Relaxed structures from a DFT study of the aqueous oxidation of the Ga-P bond of Ga(OH)2(H2O)-PH2 (a cluster model of GaP) by Br2; 3 further explicit waters, multistep oxidation

They can include metastable forms and fragments. Learned potentials proposed many of the starting structures.

The reactants' complex (2 Br, 1 Ga, 12 H, 6 O and 1 P atoms, singlet), relaxed in B3LYP-D4 in a continuum of water:
22
pbc="F F F"
O -1.061 -1.975 0.313
Ga 0.651 -1.24 0.389
O 0.546 0.25 1.499
O 0.615 -0.291 -1.399
P 2.521 -2.626 0.521
Br 2.622 1.516 -1.529
Br 4.368 3.101 -1.644
O -2.886 0.021 0.259
O -1.507 1.045 -1.785
O -1.674 1.52 2.272
H -1.182 -2.68 0.966
H 1.41 0.557 1.807
H -2.589 0.598 1.001
H 0.731 -0.888 -2.159
H 2.38 -3.1 -0.813
H 3.429 -1.589 0.171
H -2.097 0.735 -1.036
H -2.286 -0.769 0.324
H -1.355 1.99 -1.625
H -0.243 0.268 -1.578
H -0.806 1.102 2.013
H -1.586 2.455 2.034

The products' complex (2 Br, 1 Ga, 12 H, 6 O and 1 P atoms, singlet), relaxed in B3LYP-D4 in a continuum of water:
22
pbc="F F F"
O -2.583 -1.608 1.648
Ga -1.514 1.183 -0.598
O -3.098 0.344 -0.183
O -0.309 -0.182 -1.242
P 2.655 1.942 -0.665
Br -0.613 2.054 1.403
Br -1.622 2.773 -2.332
O 1.971 -1.286 1.272
O 2.183 0.514 -0.853
O -0.361 -2.28 0.204
H -3.292 -2.268 1.643
H 1.74 2.905 -1.121
H 0.657 0.094 -1.173
H 2.136 -0.648 0.541
H 3.851 2.223 -1.346
H 2.911 2.282 0.674
H 2.744 -1.87 1.276
H -3.543 -0.013 -0.968
H -1.127 -2.128 0.813
H -2.862 -0.917 0.993
H -0.378 -1.061 -0.698
H 0.454 -2.053 0.715

An intermediate (2 Br, 1 Ga, 12 H, 6 O and 1 P atoms, singlet), relaxed in B3LYP-D4 in a continuum of water:
22
pbc="F F F"
O 0 1.995 -1.531
Ga -0.952 0.643 -0.742
O -2.734 0.503 -1.05
O -0.532 0.826 1.113
P 0.2 -1.447 -1.381
Br -2.985 -2.621 0.058
Br 1.187 -2.539 0.276
O 2.616 1.398 -1.064
O 1.995 1.042 1.543
O -1.686 -0.986 2.562
H -0.244 2.125 -2.461
H -3.032 -0.39 -0.771
H -0.946 0.126 1.725
H 0.464 0.922 1.335
H 1.278 -1.241 -2.262
H -0.55 -2.445 -2.023
H 2.822 0.566 -1.517
H 1.692 1.624 -1.344
H 2.23 1.855 2.015
H 2.325 1.168 0.613
H -2.094 -1.569 1.874
H -1.055 -1.554 3.031

An intermediate (2 Br, 1 Ga, 12 H, 6 O and 1 P atoms, singlet), relaxed in B3LYP-D4 in a continuum of water:
22
pbc="F F F"
O 0.31 0.8 2.183
Ga 0.98 -0.162 0.776
O 2.771 -0.486 0.826
O 0.508 0.91 -0.744
P -0.33 -2.188 0.384
Br -2.29 -1.778 1.584
Br 1.86 -3.05 -1.172
O -1.989 1.534 -0.78
O -2.053 2.059 1.863
O 1.279 -0.261 -2.947
H 0.397 0.333 3.028
H 2.979 -1.243 0.25
H 0.797 0.518 -1.631
H -0.482 1.166 -0.81
H -0.049 -3.423 0.972
H -0.953 -2.433 -0.841
H -2.112 1.805 0.171
H -2.177 2.327 -1.305
H -1.188 1.602 2.038
H -1.893 2.992 2.072
H 2.092 0.117 -3.319
H 1.544 -1.14 -2.598

An intermediate (2 Br, 1 Ga, 12 H, 6 O and 1 P atoms, singlet), relaxed in B3LYP-D4 in a continuum of water:
22
pbc="F F F"
O -2.092 -0.284 0.47
Ga -1.447 0.332 -1.137
O -1.128 -1.175 -2.147
O 1.054 -0.009 2.617
P 0.678 1.505 -0.886
Br -2.793 1.98 -2.177
Br 1.438 1.245 -3.121
O 0.161 1.909 1.122
O 1.025 -2.416 -1.02
O -0.224 -2.042 1.441
H -2.179 0.426 1.123
H -0.977 -0.983 -3.084
H 0.757 0.044 3.539
H 0.614 -0.824 2.24
H 1.853 0.98 -0.343
H 0.785 2.895 -0.937
H 0.494 1.174 1.747
H 0.587 2.73 1.423
H 1.782 -1.817 -1.102
H 0.287 -1.965 -1.505
H -0.962 -1.466 1.119
H 0.286 -2.238 0.62

An intermediate (2 Br, 1 Ga, 12 H, 6 O and 1 P atoms, singlet), relaxed in B3LYP-D4 in a continuum of water:
22
pbc="F F F"
O -1.434 1.073 2.041
Ga -0.049 0.156 1.23
O 1.78 0.349 1.405
O -0.109 1.428 -0.324
P -0.741 -1.834 -0.045
Br -0.155 -1.896 2.946
Br -1.231 -1.693 -2.256
O 2.845 -0.88 -0.784
O -2.8 1.759 -0.237
O 1.503 0.903 -2.322
H -1.785 0.586 2.801
H 2.102 -0.142 2.176
H 0.444 1.234 -1.145
H -1.04 1.643 -0.582
H 0.192 -2.883 -0.058
H -1.908 -2.46 0.421
H 2.496 -0.478 0.055
H 2.466 -1.772 -0.811
H -2.548 1.569 0.699
H -3.151 2.662 -0.231
H 1.097 0.491 -3.099
H 2.027 0.183 -1.881

A reactant or product on its own (1 Br, 2 H and 1 P atoms, singlet), relaxed in B3LYP-D4 in a continuum of water:
4
pbc="F F F"
P -0.158 -0.678 0.059
Br -1.272 1.246 -0.521
H 0.454 -0.137 1.22
H 0.976 -0.432 -0.758
